Relaxed structures: Fddd Ag2SO4(011) on F-43m VFeSb(110)

1 cell of Ag2SO4(011) on 2 of VFeSb(110), with [100] along [001]; the film is strained by +0.2% and −0.6% in the plane and +0.5% along its normal. The learned potential PET-MAD placed the film on the substrate, for up to three pairs of terminations. DFT then relaxed up to 6 Å on each side of the interface, with the rest of the substrate held and the rest of the film rigid, and the same atoms of each slab alone.

The interface (20 Ag, 22 Fe, 40 O, 10 S, 22 Sb and 22 V atoms), relaxed in r2SCAN+rVV10:
136
Lattice="0 5.7383 0 -8.1151 0 0 0 0 56" pbc="T T F"
Sb -4.058 2.68 7.441
Sb -0.001 2.68 7.441
Fe -6.086 4.205 7.867
Fe -2.029 4.205 7.867
V -4.059 5.588 7.865
V -0.002 5.588 7.865
Fe -4.059 1.352 9.645
Fe -0.002 1.352 9.645
V -6.086 2.849 9.565
V -2.029 2.849 9.565
Sb -6.088 5.712 9.777
Sb -2.03 5.712 9.777
Sb -4.059 2.826 11.665
Sb -0.002 2.826 11.665
Fe -6.089 4.268 11.779
Fe -2.031 4.268 11.779
V -4.057 5.696 11.761
V 0.001 5.696 11.761
Sb -6.086 0 13.742
Sb -2.029 0 13.742
Fe -4.058 1.435 13.742
Fe 0 1.435 13.742
V -6.086 2.869 13.742
V -2.029 2.869 13.742
V -4.058 0 15.77
V 0 0 15.77
Sb -4.058 2.869 15.77
Sb 0 2.869 15.77
Fe -6.086 4.304 15.77
Fe -2.029 4.304 15.77
Sb -6.086 0 17.799
Sb -2.029 0 17.799
Fe -4.058 1.435 17.799
Fe 0 1.435 17.799
V -6.086 2.869 17.799
V -2.029 2.869 17.799
V -4.058 0 19.828
V 0 0 19.828
Sb -4.058 2.869 19.828
Sb 0 2.869 19.828
Fe -6.086 4.304 19.828
Fe -2.029 4.304 19.828
Sb -6.086 0 21.857
Sb -2.029 0 21.857
Fe -4.058 1.435 21.857
Fe 0 1.435 21.857
V -6.086 2.869 21.857
V -2.029 2.869 21.857
V -0.014 0 23.871
Sb -4.042 2.854 23.906
Sb -0.011 2.865 23.889
Fe -6.083 4.28 23.857
Fe -2.028 4.324 23.883
V -4.044 5.729 23.879
Sb -6.094 0.027 25.831
Sb -2.021 0.035 25.913
Fe -8.101 1.418 25.916
Fe -4.072 1.394 25.937
V -6.099 2.884 25.913
V -2.006 2.904 25.975
Fe -2.005 4.174 27.776
Fe -6.098 4.297 27.767
V -4.121 5.518 27.934
Sb -8.058 2.678 28.037
Sb -4.082 2.727 28.001
V -8.054 5.484 27.962
Ag -2.013 2.335 29.776
Ag -6.005 2.852 29.926
O -4.123 5.538 29.916
O -0.109 5.672 29.945
S -4.237 0.377 31.286
O -1.396 4.153 31.327
S -0.209 5.018 31.289
O -5.459 1.199 31.379
O -3.018 1.191 31.545
O -7.081 4.243 31.555
O -0.319 0.342 32.316
O -4.319 5.034 32.283
Ag -6.994 2.171 32.895
Ag -2.894 3.227 32.891
Ag -2.125 0.459 33.833
Ag -6.185 4.944 33.813
O -0.788 2.576 34.17
O -4.845 2.844 34.166
O -6.144 1.127 35.251
O -2.129 4.259 35.258
S -4.943 1.989 35.379
S -0.902 3.428 35.384
O -3.718 1.156 35.506
O -7.815 4.287 35.512
O -1.002 2.575 36.596
O -5.075 2.833 36.593
Ag -7.844 0.555 36.837
Ag -3.799 4.879 36.842
Ag -2.921 1.99 37.902
Ag -6.973 3.41 37.898
O -5.697 5.453 38.145
O -1.651 5.711 38.143
O -7.053 1.39 39.234
O -2.953 3.996 39.227
S -5.827 0.558 39.36
S -1.753 4.858 39.355
O -4.625 1.418 39.488
O -0.528 4.025 39.482
O -5.927 5.444 40.572
O -1.884 5.702 40.569
Ag -0.608 2.01 40.818
Ag -4.654 3.424 40.813
Ag -3.782 0.541 41.874
Ag -7.846 4.859 41.878
O -2.507 2.584 42.121
O -6.576 2.841 42.12
O -7.878 1.127 43.203
O -3.863 4.259 43.21
S -6.677 1.989 43.331
S -2.637 3.428 43.336
O -5.452 1.156 43.458
O -1.434 4.287 43.464
O -6.801 2.833 44.549
O -2.742 2.576 44.551
Ag -1.388 0.596 44.863
Ag -5.455 4.834 44.868
Ag -4.64 1.832 45.839
Ag -0.588 3.562 45.836
O -3.255 5.545 46.116
O -7.322 5.584 46.115
O -0.551 1.516 47.232
O -4.608 3.874 47.226
S -7.485 0.627 47.383
S -3.425 4.759 47.38
O -6.267 1.473 47.575
O -2.211 3.909 47.576
Ag -2.793 1.875 48.172
Ag -6.851 3.508 48.167
O -7.68 5.469 48.532
O -3.618 5.654 48.532

The strained slab of Fddd Ag2SO4(011) alone (20 Ag, 40 O and 10 S atoms), relaxed in r2SCAN+rVV10:
70
Lattice="0 5.7383 0 -8.1151 0 0 0 0 32" pbc="T T F"
O -3.899 5.536 6.845
O -7.976 5.683 6.828
Ag -0.706 1.908 7.193
Ag -4.739 3.564 7.188
O -5.303 1.53 7.824
O -1.263 3.953 7.812
S -4.1 0.662 8.019
S -0.044 4.801 7.991
O -6.973 3.92 8.149
O -2.905 1.524 8.219
O -0.205 5.601 9.25
O -4.302 5.583 9.258
Ag -6.942 1.888 9.527
Ag -2.889 3.588 9.529
Ag -2.067 0.571 10.523
Ag -6.155 4.826 10.517
O -0.73 2.586 10.813
O -4.787 2.84 10.812
O -6.095 1.127 11.901
O -2.08 4.259 11.908
S -4.895 1.989 12.03
S -0.854 3.428 12.035
O -3.67 1.156 12.157
O -7.766 4.288 12.163
O -0.953 2.575 13.246
O -5.026 2.833 13.244
Ag -7.795 0.555 13.488
Ag -3.75 4.879 13.492
Ag -6.924 3.411 14.549
Ag -2.873 1.99 14.553
O -5.649 5.453 14.795
O -1.603 5.711 14.794
O -7.005 1.39 15.884
O -2.905 3.996 15.877
S -5.778 0.559 16.011
S -1.704 4.858 16.006
O -4.576 1.418 16.139
O -0.479 4.026 16.133
O -5.878 5.444 17.222
O -1.836 5.703 17.22
Ag -0.56 2.01 17.468
Ag -4.605 3.424 17.464
Ag -3.734 0.541 18.525
Ag -7.797 4.859 18.529
O -2.458 2.584 18.771
O -6.527 2.842 18.77
O -7.829 1.127 19.854
O -3.814 4.259 19.86
S -6.629 1.989 19.982
S -2.588 3.428 19.987
O -5.404 1.156 20.109
O -1.385 4.288 20.115
O -2.694 2.576 21.202
O -6.752 2.834 21.2
Ag -1.339 0.597 21.514
Ag -5.406 4.834 21.518
Ag -4.592 1.833 22.49
Ag -0.539 3.562 22.487
O -3.206 5.545 22.766
O -7.273 5.584 22.766
O -0.502 1.517 23.883
O -4.56 3.874 23.877
S -7.436 0.628 24.034
S -3.377 4.76 24.031
O -6.219 1.473 24.226
O -2.162 3.909 24.227
Ag -2.745 1.876 24.823
Ag -6.802 3.508 24.818
O -7.631 5.469 25.183
O -3.569 5.655 25.183
